Relaxed structures from a DFT study of Fe on Al's site in InAl7N8 (Cm)

They can include metastable forms and reference structures, such as a clean host or a free molecule. Learned potentials proposed many of the starting structures, and made any amorphous part.

A periodic cell (Al27FeIn4N32, atomic moments summing to 4.6 μB), relaxed in r2SCAN:
64
Lattice="-5.0701 6.3149 5.4776 5.0701 6.3149 -5.4776 -5.1002 6.3149 -5.4806" pbc="T T T"
Al -0.036 11.034 -8.2
N -0.741 9.472 -7.441
Al -2.63 9.483 -7.32
Al -2.521 12.63 -7.301
N -0.603 12.625 -7.291
Al -2.628 15.788 -7.301
N 1.919 6.314 -5.453
N -3.198 9.542 -5.49
In -0.007 9.48 -5.489
N 2.105 9.471 -5.47
In -5.091 12.629 -5.483
N -2.982 12.642 -5.471
Al -0.031 6.299 -5.45
Al -0.039 12.629 -5.439
Al -5.124 15.787 -5.438
N -3.174 15.78 -5.449
N -0.615 7.776 -4.464
Fe -2.56 7.901 -4.521
Al 2.536 7.894 -4.522
N -5.751 8.009 -4.464
N -5.763 10.946 -4.464
Al -2.553 11.067 -4.523
N -0.675 11.159 -4.463
Al -2.55 14.21 -4.521
N -5.758 14.317 -4.466
N -5.753 17.26 -4.466
N -3.191 4.719 -2.712
Al -0.02 4.756 -2.724
N 1.894 4.765 -2.722
Al -5.119 7.913 -2.711
Al -0.011 7.875 -2.706
N 1.902 7.876 -2.709
Al -5.107 11.032 -2.724
N -3.19 11.032 -2.713
Al -0.021 11.068 -2.721
Al -5.106 14.226 -2.725
N -3.191 14.226 -2.713
N -3.214 7.913 -2.637
N -0.723 6.314 -1.957
N -5.812 9.478 -1.955
N -0.723 12.63 -1.96
Al -2.51 3.156 -1.825
N -0.591 3.158 -1.821
Al -2.611 6.307 -1.811
Al -2.503 9.479 -1.809
N -0.583 9.472 -1.812
Al -7.587 12.624 -1.846
N -5.668 12.629 -1.82
Al -2.611 12.63 -1.827
Al -0.035 3.17 0.032
N -3.159 6.31 0.04
In -5.071 9.467 -0.006
N -2.962 9.477 0.021
In -10.162 12.635 -0.009
N -8.056 12.574 -0.027
Al -2.539 4.732 0.958
N -5.742 7.783 1.013
Al -2.536 7.893 0.957
Al -7.615 11.034 0.959
Al -2.532 11.057 0.955
N -5.74 11.155 1.011
N -3.179 4.747 2.761
Al -5.093 7.877 2.756
N -3.177 7.877 2.767

A periodic cell (Al27FeIn4N32, charge +2, atomic moments summing to 2.8 μB), relaxed in r2SCAN:
64
Lattice="-5.0701 6.3149 5.4776 5.0701 6.3149 -5.4776 -5.1002 6.3149 -5.4806" pbc="T T T"
Al -0.035 11.04 -8.201
N -0.731 9.467 -7.435
Al -2.605 9.45 -7.348
Al -2.524 12.628 -7.299
N -0.592 12.639 -7.297
Al -2.631 15.793 -7.306
N -2.926 6.344 -5.476
In 0 9.498 -5.499
N 2.092 9.463 -5.462
N -2.983 12.616 -5.47
N -3.171 15.797 -5.454
N 1.891 6.319 -5.44
N -3.16 9.442 -5.403
Al -0.038 12.639 -5.441
Al -5.122 15.788 -5.436
N -0.77 7.751 -4.484
Fe -2.568 7.881 -4.524
Al 2.523 7.886 -4.518
N -5.771 7.993 -4.464
N -5.76 10.941 -4.471
Al -2.529 11.088 -4.473
N -0.661 11.155 -4.458
Al -2.55 14.207 -4.521
N -5.753 14.32 -4.469
N -5.748 17.266 -4.469
N -3.19 4.716 -2.713
N 1.902 4.747 -2.694
Al -0.012 4.751 -2.717
Al -5.152 7.919 -2.724
Al -0.037 7.886 -2.664
N 1.866 7.877 -2.721
N -3.182 7.954 -2.74
Al -5.104 11.03 -2.73
N -3.19 11.051 -2.7
Al -0.008 11.078 -2.714
Al -5.091 14.225 -2.734
N -3.182 14.23 -2.712
N -0.728 6.314 -1.965
N -5.811 9.476 -1.962
Al -7.562 12.634 -1.89
N -0.71 12.633 -1.944
Al -2.505 3.151 -1.825
N -0.574 3.159 -1.802
Al -2.599 6.282 -1.819
Al -2.487 9.532 -1.802
N -0.583 9.485 -1.815
N -5.664 12.629 -1.831
Al -2.609 12.647 -1.815
In -0.003 0.006 0.002
Al -0.09 3.149 0.048
N -3.158 6.323 0.015
In 0.005 6.317 -0.005
In -5.074 9.454 -0.007
N -2.965 9.48 0.009
Al -5.104 12.571 -0.011
Al -2.529 7.899 0.942
Al -2.541 4.741 0.952
N -5.746 7.781 1.019
Al -7.597 11.009 0.984
Al -2.538 11.053 0.963
N -5.735 11.154 1.014
N -3.169 4.76 2.766
Al -5.089 7.877 2.756
N -3.173 7.872 2.758

A periodic cell (Al27FeIn4N32, charge -1, atomic moments summing to 3.7 μB), relaxed in r2SCAN:
64
Lattice="-5.0701 6.3149 5.4776 5.0701 6.3149 -5.4776 -5.1002 6.3149 -5.4806" pbc="T T T"
Al -0.038 11.019 -8.192
N -0.741 9.448 -7.446
Al -2.624 9.472 -7.31
Al -2.503 12.622 -7.295
Al -2.653 15.801 -7.302
N -0.624 12.492 -7.211
In -5.093 6.343 -5.458
N -2.976 6.316 -5.473
Al -0.037 6.311 -5.451
N 1.906 6.31 -5.453
N -3.165 9.474 -5.455
In -0.02 9.488 -5.492
N 2.083 9.491 -5.478
N -2.987 12.632 -5.458
Al -0.042 12.607 -5.43
Al -5.124 15.797 -5.433
N -3.183 15.787 -5.436
N -5.809 8.042 -4.568
N -0.646 7.785 -4.482
Al -2.531 7.891 -4.514
Al 2.523 7.905 -4.528
N -5.754 10.961 -4.479
Al -2.554 11.05 -4.517
Al -2.547 14.209 -4.523
N -5.76 14.322 -4.47
N -5.759 17.263 -4.464
N -0.682 11.149 -4.435
N -3.185 4.714 -2.718
N 1.895 4.748 -2.718
Al -0.013 4.75 -2.737
Fe -5.089 7.905 -2.693
N -3.025 7.903 -2.709
Al -0.03 7.873 -2.725
N 1.891 7.873 -2.707
N -3.192 11.033 -2.707
Al -5.112 11.052 -2.73
Al -0.024 11.074 -2.707
Al -5.103 14.223 -2.729
N -3.186 14.225 -2.712
N -0.7 6.299 -1.962
N -0.722 12.633 -1.951
N -5.885 9.595 -1.938
Al -2.503 3.161 -1.824
N -0.584 3.166 -1.836
Al -2.592 6.313 -1.828
Al -2.488 9.463 -1.825
N -0.56 9.481 -1.8
Al -7.592 12.631 -1.827
Al -2.607 12.629 -1.82
N -5.671 12.652 -1.824
Al -0.023 3.172 0.024
N -3.151 6.316 0.032
In 0.013 6.326 -0.015
In -5.083 9.459 -0.048
N -2.966 9.474 0.008
Al -2.535 4.739 0.957
N -5.739 7.781 1.011
Al -2.539 7.896 0.952
Al -7.612 11.053 0.952
Al -2.539 11.053 0.954
N -5.735 11.155 1.003
N -3.193 4.772 2.758
Al -5.095 7.877 2.756
N -3.18 7.877 2.763

A periodic cell (Al27FeIn4N32, charge +1, atomic moments summing to 3.7 μB), relaxed in r2SCAN:
64
Lattice="-5.0701 6.3149 5.4776 5.0701 6.3149 -5.4776 -5.1002 6.3149 -5.4806" pbc="T T T"
Al -0.026 11.01 -8.202
N -0.736 9.463 -7.434
Al -2.622 9.47 -7.309
Al -2.538 12.62 -7.299
N -0.61 12.594 -7.27
Al -2.693 15.782 -7.312
In -5.082 6.315 -5.469
N -2.983 6.321 -5.467
Al -5.101 9.524 -5.46
N -3.168 9.475 -5.45
In -0.006 9.484 -5.483
N 2.108 9.474 -5.465
N -2.982 12.631 -5.469
N -3.164 15.789 -5.454
Al -0.032 6.314 -5.446
N 1.923 6.32 -5.444
Al -0.029 12.622 -5.418
Al -5.122 15.789 -5.437
N -0.662 7.784 -4.474
Al -2.532 7.899 -4.543
Al 2.477 7.902 -4.508
N -5.753 10.961 -4.479
Al -2.545 11.057 -4.524
Al -2.551 14.206 -4.521
N -5.756 14.323 -4.467
N -5.756 17.264 -4.463
N -5.772 8.051 -4.438
N -0.671 11.161 -4.449
Al -5.084 11.071 -2.76
N -3.187 4.711 -2.716
Al -0.018 4.747 -2.73
N 1.894 4.749 -2.715
Fe -5.111 7.917 -2.718
N -3.153 7.91 -2.715
Al -0.036 7.871 -2.725
N 1.88 7.867 -2.706
N -3.184 11.036 -2.71
Al -0.018 11.075 -2.713
Al -5.102 14.224 -2.726
N -3.189 14.225 -2.713
N -0.727 6.305 -1.973
N -5.835 9.476 -2.009
N -0.717 12.644 -1.936
Al -2.504 3.151 -1.823
N -0.582 3.155 -1.811
Al -2.608 6.294 -1.818
Al -2.484 9.492 -1.819
N -0.572 9.475 -1.811
Al -7.591 12.633 -1.827
N -5.668 12.62 -1.815
Al -2.608 12.639 -1.82
N -3.156 6.315 0.028
In 0.01 6.334 -0.023
In -5.07 9.453 -0.013
N -2.968 9.473 0.002
Al -2.533 4.742 0.956
N -5.74 7.784 1.014
Al -2.533 7.893 0.956
Al -7.619 11.05 0.952
N -5.736 11.147 0.991
Al -2.536 11.051 0.958
N -3.174 4.758 2.766
Al -5.082 7.881 2.759
N -3.172 7.875 2.764

A periodic cell (Al27FeIn4N32, charge +3, atomic moments summing to 1.8 μB), relaxed in r2SCAN:
64
Lattice="-5.0701 6.3149 5.4776 5.0701 6.3149 -5.4776 -5.1002 6.3149 -5.4806" pbc="T T T"
Al -0.004 10.981 -8.248
N -0.734 9.488 -7.428
Al -2.624 9.477 -7.317
Al -2.599 12.641 -7.318
N -0.579 12.712 -7.343
Al -2.716 15.77 -7.303
N -2.989 6.315 -5.473
Al -5.077 9.535 -5.47
N -3.168 9.481 -5.455
In 0.013 9.472 -5.481
N 2.142 9.45 -5.452
N -2.965 12.631 -5.488
N -3.162 15.789 -5.459
Al -0.04 6.315 -5.443
N 1.924 6.321 -5.443
Al -5.125 15.779 -5.447
Al -2.549 7.9 -4.604
N -0.692 7.788 -4.467
Al 2.452 7.878 -4.497
N -5.748 10.939 -4.46
Al -2.531 11.059 -4.535
N -0.655 11.167 -4.477
Al -2.553 14.211 -4.519
N -5.748 14.32 -4.462
N -5.763 17.261 -4.476
N -5.718 8.007 -4.347
Al -5.057 11.09 -2.758
N -3.19 4.705 -2.712
Al -0.031 4.754 -2.727
N 1.891 4.764 -2.712
Fe -5.106 7.906 -2.71
N -3.296 7.911 -2.723
Al -0.055 7.88 -2.727
N 1.859 7.876 -2.71
N -3.175 11.045 -2.721
Al -0.019 11.073 -2.727
Al -5.098 14.228 -2.72
N -3.191 14.228 -2.716
N -0.753 6.321 -1.967
N -5.766 9.385 -2.011
N -0.719 12.644 -1.953
Al -2.496 3.135 -1.822
N -0.576 3.156 -1.798
Al -2.618 6.246 -1.788
Al -2.493 9.546 -1.792
N -0.596 9.474 -1.822
Al -7.588 12.631 -1.835
N -5.667 12.613 -1.811
Al -2.609 12.653 -1.823
N -3.152 6.308 0.036
In 0.011 6.332 -0.015
In -5.054 9.467 0.035
N -2.965 9.474 0.007
In 0.024 12.593 -0.027
Al -5.069 6.337 0.106
Al -7.62 11.05 0.949
Al -2.529 4.727 0.968
N -5.743 7.794 1.021
Al -2.523 7.896 0.963
Al -2.541 11.057 0.961
N -5.745 11.158 0.997
N -3.161 4.741 2.774
Al -5.074 7.886 2.766
N -3.164 7.877 2.764

A periodic cell (Al27FeIn4N32, charge -3, atomic moments summing to 2.4 μB), relaxed in r2SCAN:
64
Lattice="-5.0701 6.3149 5.4776 5.0701 6.3149 -5.4776 -5.1002 6.3149 -5.4806" pbc="T T T"
Al -0.008 11.104 -8.223
N -0.725 9.473 -7.479
Al -2.61 9.498 -7.33
Al -2.605 12.618 -7.287
Al -2.651 15.791 -7.315
N -0.807 12.379 -7.15
N -3.147 9.501 -5.48
In -0.025 9.548 -5.516
N 2.076 9.494 -5.467
N 1.908 6.316 -5.443
Al -5.117 9.471 -5.424
N -3.059 12.649 -5.442
Al -5.131 15.804 -5.441
N -3.197 15.779 -5.442
In -5.034 6.367 -5.302
Al -2.498 7.917 -4.554
N -0.616 7.794 -4.543
Al 2.53 7.914 -4.501
N -5.829 8.074 -4.534
N -5.745 10.959 -4.481
Al -2.551 11.084 -4.515
Al -2.574 14.21 -4.502
N -5.752 14.326 -4.471
N -5.788 17.231 -4.47
N -0.676 11.199 -4.427
Al -0.056 4.729 -2.77
Al -0.1 7.882 -2.753
N -2.9 8.025 -2.776
N -3.142 4.659 -2.738
N 1.844 4.745 -2.729
N 1.825 7.871 -2.705
Al -5.112 11.035 -2.729
N -3.181 11.077 -2.7
Al -0.019 11.108 -2.693
Al -5.096 14.234 -2.729
N -3.188 14.223 -2.685
Fe -4.9 7.562 -2.515
N -0.755 6.29 -2.006
N -5.924 9.617 -1.979
Al -2.734 6.376 -1.886
N -0.685 12.636 -1.862
Al -2.49 3.154 -1.807
N -0.578 3.166 -1.807
Al -2.467 9.516 -1.83
N -0.547 9.507 -1.803
Al -7.578 12.626 -1.845
Al -2.573 12.645 -1.791
N -5.662 12.66 -1.85
In -5.052 9.297 -0.164
In -0.061 6.323 -0.051
Al -5.089 6.379 -0.007
N -2.929 9.491 0.007
N -7.98 12.627 -0.015
Al -5.103 12.597 0.004
N -3.107 6.301 0.068
Al -2.531 7.904 0.944
Al -7.569 11.026 0.932
N -5.696 11.089 0.947
Al -2.523 4.73 0.968
Al -2.554 11.056 0.957
N -5.794 7.764 1.098
N -3.199 4.777 2.757
Al -5.097 7.873 2.802
N -3.173 7.888 2.763

A periodic cell (Al27FeIn4N32, charge -2, atomic moments summing to 3 μB), relaxed in r2SCAN:
64
Lattice="-5.0701 6.3149 5.4776 5.0701 6.3149 -5.4776 -5.1002 6.3149 -5.4806" pbc="T T T"
Al -0.036 11.077 -8.208
N -0.735 9.464 -7.464
Al -2.615 9.481 -7.311
Al -2.493 12.638 -7.291
Al -2.617 15.78 -7.314
N -0.634 12.504 -7.184
Al -0.072 6.305 -5.46
N 1.87 6.306 -5.451
N -3.171 9.481 -5.455
In -0.075 9.502 -5.492
N 2.022 9.513 -5.49
In -5.085 12.648 -5.492
N -2.99 12.634 -5.448
Al -0.05 12.613 -5.425
Al -5.115 15.799 -5.428
N -3.174 15.776 -5.436
In -5.046 6.38 -5.335
N -0.672 7.784 -4.486
Al -2.591 7.861 -4.488
Al 2.436 7.918 -4.533
N -5.758 10.974 -4.483
Al -2.556 11.054 -4.505
Al -2.541 14.206 -4.513
N -5.76 14.324 -4.469
N -5.782 17.239 -4.471
N -0.689 11.163 -4.405
Fe -4.892 7.776 -3.018
N -3.173 4.714 -2.72
Al -0.01 4.749 -2.743
N 1.894 4.757 -2.709
Al -0.067 7.876 -2.722
N 1.851 7.87 -2.7
Al -5.112 11.02 -2.728
N -3.182 11.04 -2.695
Al -0.013 11.087 -2.678
Al -5.097 14.228 -2.73
N -3.177 14.224 -2.704
N -2.938 7.928 -2.641
N -0.7 6.287 -1.955
N -5.858 9.543 -1.963
N -0.696 12.636 -1.89
Al -2.511 3.166 -1.818
N -0.588 3.176 -1.842
Al -2.591 6.308 -1.809
Al -2.469 9.49 -1.79
N -0.551 9.492 -1.786
Al -7.577 12.618 -1.847
N -5.66 12.648 -1.847
Al -2.589 12.633 -1.794
In -5.09 9.427 -0.08
Al -0.039 3.186 0.015
N -3.155 6.316 0.045
N -2.977 9.48 0.028
N -7.98 12.594 -0.034
N -0.848 1.799 0.841
Al -7.596 11.04 0.947
Al -2.542 4.732 0.954
N -5.737 7.777 1.036
Al -2.541 7.901 0.956
N -5.722 11.135 1
Al -2.551 11.06 0.959
N -3.184 4.757 2.753
Al -5.092 7.873 2.782
N -3.174 7.88 2.768

A periodic cell (Al27FeIn4N32, atomic moments summing to 4.6 μB), relaxed in r2SCAN:
64
Lattice="-5.0701 6.3149 5.4776 5.0701 6.3149 -5.4776 -5.1002 6.3149 -5.4806" pbc="T T T"
Al -0.035 11.017 -8.2
N -0.74 9.461 -7.439
Al -2.626 9.471 -7.309
Al -2.529 12.622 -7.298
N -0.62 12.56 -7.254
Al -2.649 15.794 -7.301
N -2.977 6.319 -5.471
N 1.913 6.313 -5.451
Al -5.119 9.489 -5.455
N -3.17 9.475 -5.454
In -0.008 9.479 -5.488
N 2.1 9.48 -5.472
N -2.986 12.631 -5.464
Al -0.037 6.316 -5.445
Al -0.038 12.619 -5.426
Al -5.123 15.79 -5.437
N -3.174 15.789 -5.444
N -0.658 7.787 -4.472
Al -2.533 7.898 -4.535
Al 2.515 7.898 -4.526
N -5.779 8.014 -4.522
N -5.755 10.949 -4.47
Al -2.551 11.053 -4.521
N -0.676 11.154 -4.453
Al -2.55 14.209 -4.522
N -5.757 14.321 -4.467
N -5.757 17.26 -4.465
N -3.189 4.72 -2.714
Al -0.02 4.754 -2.727
N 1.892 4.751 -2.715
Fe -5.1 7.904 -2.715
N -3.113 7.918 -2.715
Al -0.022 7.877 -2.724
N 1.896 7.874 -2.709
N -3.19 11.035 -2.71
Al -5.103 11.052 -2.73
Al -0.019 11.072 -2.719
Al -5.105 14.224 -2.725
N -3.19 14.229 -2.713
N -0.715 6.312 -1.962
N -0.723 12.632 -1.96
N -5.839 9.531 -1.941
Al -2.503 3.159 -1.826
N -0.584 3.161 -1.824
Al -2.6 6.309 -1.822
Al -2.486 9.485 -1.819
N -0.569 9.478 -1.809
Al -7.59 12.633 -1.828
N -5.67 12.638 -1.818
Al -2.61 12.635 -1.824
N -3.156 6.316 0.028
In 0.008 6.321 -0.009
In -5.073 9.47 -0.005
N -2.963 9.475 0.007
In -10.156 12.628 -0.011
Al -2.534 4.738 0.957
N -5.741 7.783 1.01
Al -2.535 7.895 0.955
Al -7.616 11.054 0.954
Al -2.536 11.053 0.957
N -5.739 11.162 1.009
N -3.179 4.761 2.764
Al -5.092 7.878 2.755
N -3.178 7.876 2.763

A periodic cell (Al27FeIn4N32, charge +2, atomic moments summing to 0.9 μB), relaxed in r2SCAN:
64
Lattice="-5.0701 6.3149 5.4776 5.0701 6.3149 -5.4776 -5.1002 6.3149 -5.4806" pbc="T T T"
Al -0.011 10.998 -8.237
N -0.732 9.485 -7.43
Al -2.622 9.475 -7.31
Al -2.57 12.639 -7.313
N -0.568 12.688 -7.325
Al -2.691 15.773 -7.308
N -2.989 6.314 -5.473
Al -5.087 9.522 -5.455
N -3.167 9.478 -5.451
In 0.008 9.471 -5.48
N 2.129 9.458 -5.457
N -2.968 12.632 -5.484
N -3.164 15.787 -5.46
Al -0.039 6.316 -5.441
N 1.922 6.322 -5.443
Al -5.126 15.781 -5.448
Al -2.555 7.894 -4.574
N -0.689 7.787 -4.466
Al 2.476 7.886 -4.501
N -5.748 10.948 -4.467
Al -2.534 11.058 -4.532
N -0.658 11.167 -4.472
Al -2.553 14.21 -4.518
N -5.751 14.319 -4.466
N -5.76 17.26 -4.476
N -5.734 8.019 -4.373
Al -5.067 11.075 -2.756
N -3.187 4.707 -2.716
Al -0.025 4.753 -2.725
N 1.898 4.762 -2.711
Fe -5.114 7.911 -2.712
N -3.268 7.908 -2.719
Al -0.045 7.876 -2.726
N 1.868 7.874 -2.709
N -3.177 11.04 -2.718
Al -0.02 11.073 -2.722
Al -5.101 14.228 -2.724
N -3.191 14.228 -2.713
N -0.748 6.319 -1.968
N -5.787 9.411 -2.014
N -0.719 12.644 -1.947
Al -2.497 3.143 -1.821
N -0.575 3.157 -1.8
Al -2.62 6.266 -1.8
Al -2.502 9.516 -1.801
N -0.595 9.471 -1.823
Al -7.589 12.63 -1.832
N -5.667 12.616 -1.813
Al -2.609 12.645 -1.823
N -3.156 6.311 0.034
In 0.011 6.33 -0.018
In -5.064 9.466 0.015
N -2.969 9.473 0.009
In -10.152 12.611 -0.016
Al -5.082 6.334 0.086
Al -7.618 11.048 0.947
Al -2.528 4.731 0.963
N -5.743 7.795 1.02
Al -2.526 7.894 0.962
Al -2.539 11.054 0.957
N -5.74 11.153 0.997
N -3.165 4.745 2.771
Al -5.078 7.885 2.764
N -3.167 7.877 2.766

A periodic cell (Al27FeIn4N32, charge +2, atomic moments summing to 2.8 μB), relaxed in r2SCAN:
64
Lattice="-5.0701 6.3149 5.4776 5.0701 6.3149 -5.4776 -5.1002 6.3149 -5.4806" pbc="T T T"
Al -0.01 10.985 -8.222
N -0.735 9.47 -7.427
Al -2.622 9.473 -7.311
Al -2.56 12.634 -7.312
N -0.558 12.632 -7.289
Al -2.692 15.781 -7.315
N -2.991 6.314 -5.473
Al -5.095 9.537 -5.465
In 0.002 9.473 -5.479
N 2.122 9.467 -5.461
N -2.964 12.632 -5.484
N -3.16 15.788 -5.465
Al -0.039 6.317 -5.445
N 1.925 6.328 -5.441
N -3.171 9.48 -5.449
Al -5.125 15.786 -5.444
Al -2.555 7.895 -4.581
N -0.69 7.786 -4.462
Al 2.476 7.9 -4.506
N -5.748 10.967 -4.48
Al -2.536 11.058 -4.529
N -0.662 11.159 -4.455
Al -2.548 14.21 -4.521
N -5.75 14.324 -4.468
N -5.759 17.262 -4.467
N -5.739 8.053 -4.4
Al -5.077 11.086 -2.766
N -3.185 4.697 -2.717
Al -0.026 4.751 -2.732
N 1.897 4.761 -2.711
Fe -5.113 7.895 -2.707
N -3.248 7.88 -2.702
Al -0.04 7.875 -2.724
N 1.876 7.873 -2.711
N -3.183 11.04 -2.717
Al -0.02 11.074 -2.713
Al -5.101 14.225 -2.725
N -3.19 14.223 -2.716
N -0.745 6.316 -1.973
N -5.793 9.445 -2.031
N -0.716 12.645 -1.939
Al -2.498 3.139 -1.824
N -0.577 3.159 -1.807
Al -2.619 6.251 -1.794
Al -2.502 9.524 -1.797
N -0.597 9.469 -1.82
Al -7.591 12.634 -1.832
N -5.668 12.62 -1.813
Al -2.607 12.645 -1.822
N -3.153 6.31 0.038
In 0.014 6.342 -0.026
In -5.071 9.459 0
N -2.974 9.475 0.009
In -10.156 12.619 0.001
Al -5.079 6.316 0.092
Al -7.621 11.048 0.948
Al -2.528 4.738 0.962
N -5.738 7.789 1.016
Al -2.528 7.895 0.962
Al -2.539 11.056 0.959
N -5.74 11.152 0.99
N -3.169 4.75 2.77
Al -5.079 7.885 2.761
N -3.169 7.878 2.766

A periodic cell (Al55FeIn8N64, charge -1, atomic moments summing to 3.7 μB), relaxed in r2SCAN:
128
Lattice="-10.1702 -6.3149 -0.003 10.1702 -6.3149 0.003 0.0301 -6.3149 10.9582" pbc="T T T"
In -5.066 -9.481 -0.001
Al -0.026 -9.479 0.042
N 1.925 -9.476 0.025
In -10.163 -6.315 0.004
N -8.046 -6.315 0.004
Al -5.101 -6.314 0.032
N -3.152 -6.315 0.024
In -0.01 -6.315 0.004
N 2.099 -6.315 0.006
Al 5.06 -6.315 0.041
N 7.012 -6.315 0.022
Al -0.026 -3.151 0.042
N 1.925 -3.154 0.026
In -5.066 -3.149 -0.001
Al -2.54 -11.04 0.959
Al 2.556 -11.05 0.958
N -0.654 -10.94 1.021
N -0.661 -8.01 1.019
Al -7.614 -7.895 0.955
Al -2.542 -7.897 0.958
Al 2.534 -7.893 0.953
Al 7.63 -7.905 0.962
N -5.734 -7.783 1.007
N 4.4 -7.779 1.003
N 4.4 -4.85 1.003
N -5.735 -4.846 1.007
Al -2.541 -4.732 0.958
Al 2.534 -4.737 0.953
N -0.66 -4.62 1.019
N -0.654 -1.69 1.021
N -3.24 -10.956 2.682
N 6.931 -7.99 2.685
Al 5.072 -7.888 2.744
Al 5.072 -4.742 2.744
Al -0.004 -14.216 2.772
Al 5.071 -11.069 2.761
Al -0.004 -11.043 2.772
N 1.922 -11.018 2.756
N -8.248 -7.926 2.752
Al -5.099 -7.876 2.758
N -3.182 -7.86 2.766
Al -0.012 -7.914 2.761
N 1.903 -7.911 2.766
N -3.182 -4.77 2.765
Al -0.012 -4.716 2.761
N 1.903 -4.719 2.766
N -0.71 -9.47 3.524
N -5.809 -6.315 3.521
N 4.373 -6.315 3.514
N -0.71 -3.159 3.524
Fe -2.473 -12.631 3.628
Al -2.608 -9.478 3.636
Al 7.563 -9.468 3.64
N -0.404 -12.629 3.7
Al 2.458 -12.63 3.658
Al -7.577 -9.47 3.653
N -5.669 -9.467 3.671
Al 2.594 -9.474 3.656
N 4.501 -9.478 3.674
Al -2.497 -6.315 3.653
N -0.575 -6.315 3.668
Al 2.491 -6.315 3.652
In -5.018 -12.629 5.45
Al 0.016 -12.629 5.531
N 1.976 -12.63 5.534
N -8.039 -9.473 5.487
Al -5.087 -9.478 5.513
N -3.135 -9.471 5.506
In 0.018 -9.474 5.476
N 2.132 -9.472 5.49
Al 5.084 -9.466 5.516
N 7.035 -9.474 5.509
In -5.074 -6.315 5.471
N -2.956 -6.315 5.486
Al -0.008 -6.315 5.516
N 1.942 -6.315 5.505
In 0.018 -3.157 5.476
N -2.941 -12.63 5.604
Al -2.508 -14.208 6.449
Al 2.575 -14.213 6.442
Al -7.599 -11.053 6.428
Al -2.508 -11.051 6.449
Al 7.646 -11.052 6.434
Al 2.575 -11.047 6.442
Al -2.523 -7.893 6.431
Al 2.571 -7.892 6.431
N -0.623 -14.102 6.509
N -0.624 -11.157 6.51
N -5.726 -10.946 6.487
N 4.453 -10.934 6.499
N -5.718 -8.011 6.496
N 4.444 -7.998 6.49
N -0.644 -7.779 6.496
N -0.644 -4.851 6.496
Al 0.018 -14.194 8.244
N -8.241 -11.071 8.239
Al 0.017 -11.065 8.244
Al -5.069 -11.032 8.227
Al 5.099 -11.031 8.24
N 7.015 -11.035 8.245
Al -5.071 -7.913 8.237
N -3.156 -7.91 8.242
Al 0.014 -7.873 8.235
N 1.93 -7.874 8.243
Al 5.102 -7.913 8.231
Al 0.014 -4.757 8.236
N -3.156 -14.237 8.258
N 1.933 -14.194 8.251
N 1.933 -11.066 8.251
N -3.156 -11.023 8.257
N -0.687 -12.63 9.003
N -5.774 -9.474 9.003
N 4.396 -9.471 9.006
N -0.688 -6.315 9.006
Al -2.47 -15.788 9.13
N -0.548 -15.793 9.146
Al 2.509 -15.791 9.136
Al -7.555 -12.63 9.132
N -5.633 -12.63 9.138
Al -2.579 -12.63 9.127
Al 2.609 -12.63 9.139
N 4.529 -12.63 9.143
Al 7.591 -12.63 9.138
Al -2.47 -9.472 9.13
N -0.548 -9.466 9.146
Al 2.509 -9.47 9.136
N -2.927 -15.779 10.946
N -2.927 -9.48 10.945
